Relaxed surfaces of Mg2HgS3 (Fdd2)

Miller indices refer to the conventional cell with roughly a = 8.0 Å, b = 24.0 Å, c = 11.3 Å. A slab's termination, or an adsorbate's site, needn't be the most stable one. Unless it was free, the lattice is the bulk crystal's, which may come from another functional.

A (010) slab (4 Hg, 8 Mg and 12 S atoms), relaxed in LDA:
24
Lattice="6.9403 0 0 -2.339 6.5342 0 0 0 24.357" pbc="T T F"
S 2.379 0.867 7.079
S 4.587 4.01 7.084
Mg 2.463 3.154 7.607
Hg -2.033 6.326 7.711
Mg 3.42 0.065 9.086
Mg 5.684 3.304 9.095
S 0.997 4.185 9.153
S 5.675 0.896 9.309
S 2.207 0.8 11.081
S 4.602 4.16 11.118
Hg 2.228 3.319 11.212
Mg 6.843 0.045 11.253
Hg 3.398 0.051 13.145
Mg 5.673 3.312 13.104
S 5.772 0.893 13.239
S 1.038 4.067 13.276
S 4.505 4.163 15.048
S 2.167 0.918 15.204
Mg 6.853 0.037 15.262
Mg 2.251 3.332 15.271
Hg -0.863 3.059 16.646
Mg 1.294 6.421 16.75
S 5.756 0.743 17.273
S 1.21 4.134 17.278

A (132) slab (24 Hg, 48 Mg and 72 S atoms), relaxed in LDA with the first 48 atoms held:
144
Lattice="16.9559 0 0 -5.6558 16.0181 0 0 0 24.4873" pbc="T T F"
Mg 2.849 1.978 11.238
Mg 14.101 1.985 11.244
S 1.474 3.964 11.164
Mg 14.131 5.967 11.222
S 1.385 7.909 11.202
S 12.781 7.971 11.167
Hg 2.852 9.949 11.224
Mg -2.831 9.985 11.246
S 12.68 11.926 11.237
S 1.324 11.955 11.245
Hg -2.791 13.961 11.231
Mg 8.472 13.99 11.246
S 1.434 0.017 11.321
S 6.994 0.053 11.258
Mg 8.475 1.961 11.261
S 7.145 3.98 11.278
S 12.745 3.987 11.308
Mg 2.822 5.966 11.261
Mg 8.469 6.004 11.26
S 7.011 7.934 11.25
Hg 8.442 10.007 11.282
S 6.996 12.069 11.261
Hg 2.779 14.004 11.275
S 7.109 15.988 11.295
S 15.516 1.894 13.205
S 9.956 1.956 13.17
Hg 0.027 3.934 13.226
Mg 11.3 3.971 13.248
S -1.501 5.941 13.247
S 9.855 5.911 13.239
Hg 11.34 7.946 13.233
Mg 5.647 7.975 13.248
Mg 5.62 11.988 13.247
Mg 11.324 11.981 13.24
S 9.949 13.967 13.167
Mg 5.65 15.971 13.225
S 4.186 1.919 13.252
Hg 5.617 3.992 13.285
S 4.171 6.054 13.263
Hg -0.046 7.99 13.277
S 4.284 9.973 13.297
S 9.909 10.021 13.323
S -1.486 10.056 13.26
Mg -0.006 11.965 13.263
S -1.336 13.983 13.28
S 4.264 13.991 13.31
Mg -0.012 16.008 13.262
Mg 11.297 15.969 13.263
S 1.408 0.009 7.043
S 12.608 3.947 7.006
S 7.101 3.972 6.985
S 7.077 16.013 6.982
S 1.261 3.901 7.145
S 6.938 7.894 7.146
S 12.53 7.984 7.114
S 1.289 8.097 7.168
S 1.384 11.989 7.211
S 6.939 12.084 7.161
S 12.555 12.137 7.177
S 1.339 16.001 7.201
Mg 2.537 1.992 7.633
Mg 8.165 1.967 7.607
Mg 13.798 1.997 7.605
Mg 8.191 5.961 7.617
Mg 8.181 14.028 7.614
Hg 2.328 5.992 7.731
Hg 13.748 5.982 7.731
Hg -3.327 10.047 7.747
Mg 2.552 10.016 7.675
Hg 8.011 9.983 7.711
Mg -3.135 14.049 7.67
Mg 2.48 14.007 7.662
Hg 0.105 0.024 9.149
Hg 5.807 3.992 9.1
Hg 5.8 15.977 9.108
Mg 5.681 0.004 9.196
Mg 0.01 3.96 9.194
Hg 11.367 3.972 9.168
Mg 5.679 7.942 9.193
Mg -0.014 8.018 9.181
Mg 11.304 7.988 9.207
S 4.368 9.977 9.205
Mg 0.021 11.97 9.167
Mg 5.682 12.01 9.208
Mg 11.289 12.037 9.217
S -1.313 13.997 9.189
S 4.268 13.965 9.231
S 9.863 1.944 9.275
S 4.256 1.957 9.267
S 15.494 2.039 9.27
S -1.328 5.979 9.321
S 4.264 5.988 9.314
S 9.876 6.037 9.289
S -1.383 10.005 9.314
S 9.972 10.007 9.263
S 9.875 14 9.278
S 12.687 3.997 15.229
S 7.145 7.951 15.152
S 7.082 11.931 15.176
S 1.495 11.971 15.16
S 12.706 11.964 15.234
S 7.04 15.939 15.215
S 1.416 15.954 15.214
S 1.364 0.006 15.253
Mg 2.843 1.929 15.298
S 1.486 3.936 15.281
S 7.142 3.965 15.298
Mg 2.827 5.949 15.301
Mg 14.135 5.937 15.313
Mg 8.512 5.957 15.289
S 1.481 7.969 15.292
S 12.82 7.962 15.274
Mg -2.833 9.996 15.308
Mg 2.847 9.965 15.286
Mg 8.479 9.966 15.325
Hg 8.62 13.935 15.346
Mg 2.827 13.996 15.295
Hg 8.672 1.927 15.365
Hg 14.197 1.954 15.391
Hg -2.746 14.013 15.41
Hg 5.231 7.908 16.726
Mg -0.327 3.942 16.825
Mg 5.335 3.897 16.836
Mg -0.345 7.936 16.817
Hg 10.842 7.976 16.8
Hg -0.374 11.931 16.792
Hg 5.174 12.003 16.757
Mg 10.995 3.948 16.893
Mg 10.98 11.993 16.868
Mg -0.289 15.963 16.869
Mg 5.356 15.964 16.886
Mg 10.94 15.988 16.895
S 4.174 1.913 17.285
S 4.111 5.845 17.329
S -1.463 5.931 17.275
S 9.75 5.888 17.345
S -1.548 9.893 17.337
S 4.068 9.935 17.376
S 9.748 10.055 17.362
S 4.06 14.064 17.36
S 9.922 1.942 17.506
S 15.515 1.973 17.486
S -1.439 14.002 17.526
S 9.872 13.98 17.483
